Relaxed structures from a DFT study of one K atom on free-standing monolayer h-BN with a four-atom hole (one N and its three neighbours)

They can include metastable forms and reference structures, such as a clean host or a free molecule. Learned potentials proposed many of the starting structures, and made any amorphous part.

A slab (B33KN35, net moment 1 μB), relaxed in r2SCAN+rVV10:
69
Lattice="14.9964 0 0 -7.4982 12.9873 0 0 0 14" pbc="T T F"
N 6.251 2.167 6.215
N 8.747 2.164 6.224
B 5.009 2.895 6.238
B 7.504 2.885 6.212
B 10.001 2.884 6.244
N 7.5 4.328 6.216
N 9.999 4.33 6.247
B 6.253 5.048 6.248
B 8.752 5.045 6.239
N 4.997 0.006 6.295
N 7.497 0 6.265
N 9.999 0.003 6.297
B 6.252 0.726 6.252
B 8.754 0.722 6.256
B 11.272 0.728 6.317
B 3.75 0.754 6.314
N 3.76 2.184 6.271
N 11.239 2.172 6.283
B 12.502 2.864 6.342
N -2.498 4.327 6.315
N 5.002 4.334 6.265
B -1.248 5.037 6.343
B 11.251 5.045 6.285
B 3.754 5.053 6.326
N -3.748 6.493 6.31
N -1.25 6.492 6.341
N 3.747 6.494 6.332
N 6.248 6.487 6.282
N 8.749 6.487 6.273
B -2.501 7.215 6.335
B -0.004 7.216 6.344
B 2.497 7.218 6.346
B 4.999 7.208 6.334
B 7.498 7.2 6.286
B 9.997 7.206 6.322
N 7.494 8.636 6.339
N -0.004 8.662 6.341
B -1.255 9.385 6.34
B 1.249 9.385 6.34
N -1.261 10.828 6.328
N 1.253 10.825 6.326
B -0.001 11.547 6.304
B -2.515 11.554 6.341
B 2.513 11.554 6.335
N 12.479 0.015 6.403
B -0.019 2.822 6.444
B 2.514 2.886 6.403
N 0.005 4.313 6.37
N 2.504 4.334 6.383
B 1.244 5.044 6.374
N 1.247 6.492 6.351
N 4.995 8.647 6.392
N -2.509 8.666 6.351
N 2.5 8.663 6.351
N 9.993 8.651 6.391
B -3.764 9.386 6.384
B 3.755 9.388 6.381
B 6.257 9.358 6.433
B 8.726 9.356 6.442
N -3.775 10.837 6.395
N 3.767 10.829 6.384
B -5.068 11.575 6.45
B 5.048 11.607 6.427
N -4.929 12.979 6.418
N 13.731 2.179 6.48
N 1.282 2.217 6.667
N -6.209 10.753 6.676
N 6.186 10.751 6.653
K 14.882 0.055 7.788

A slab (B33KN35, net moment 1 μB), relaxed in r2SCAN+rVV10:
69
Lattice="14.9964 0 0 -7.4982 12.9873 0 0 0 14" pbc="T T F"
N 4.987 0.008 6.299
N 7.497 0 6.278
N 10.007 0.008 6.299
B 3.729 0.75 6.315
B 6.243 0.725 6.28
B 8.75 0.724 6.279
B 11.265 0.75 6.314
N 3.776 2.181 6.283
N 6.253 2.166 6.268
N 8.741 2.166 6.267
N 11.218 2.18 6.282
B -0.001 2.708 6.316
B 2.514 2.855 6.317
B 5.012 2.894 6.269
B 7.497 2.887 6.26
B 9.982 2.894 6.268
B 12.481 2.855 6.315
N -0.001 4.249 6.293
N 2.5 4.315 6.302
N 5.001 4.334 6.269
N 7.497 4.329 6.255
N 9.993 4.334 6.268
N 12.494 4.315 6.3
B -1.244 5.008 6.294
B 1.242 5.008 6.294
B 3.748 5.046 6.282
B 11.246 5.046 6.281
B 6.248 5.05 6.262
B 8.746 5.05 6.261
N -3.75 6.494 6.281
N -1.247 6.473 6.285
N 1.244 6.473 6.286
N 3.747 6.494 6.282
N 6.245 6.488 6.27
N 8.749 6.488 6.269
B -2.502 7.214 6.283
B -0.001 7.205 6.283
B 2.499 7.214 6.284
B 5.002 7.217 6.283
B 7.497 7.2 6.271
B 9.992 7.217 6.282
N 7.497 8.627 6.286
N -2.516 8.671 6.285
N -0.001 8.658 6.283
N 2.513 8.671 6.286
N 5.01 8.664 6.302
N 9.984 8.664 6.302
B -3.784 9.406 6.294
B -1.259 9.384 6.282
B 1.256 9.384 6.283
B 3.781 9.406 6.295
B 6.281 9.382 6.318
B 8.713 9.382 6.318
N -1.27 10.829 6.285
N 1.267 10.829 6.285
N -3.819 10.863 6.294
N 3.816 10.862 6.294
B -0.001 11.546 6.282
B -5.153 11.633 6.317
B -2.54 11.56 6.293
B 2.537 11.56 6.293
B 5.151 11.633 6.315
N 2.496 0.066 6.393
N 12.497 0.065 6.391
N 1.304 2.13 6.396
N 13.69 2.13 6.395
N 6.303 10.792 6.394
N 8.691 10.792 6.396
K 7.496 12.985 7.745
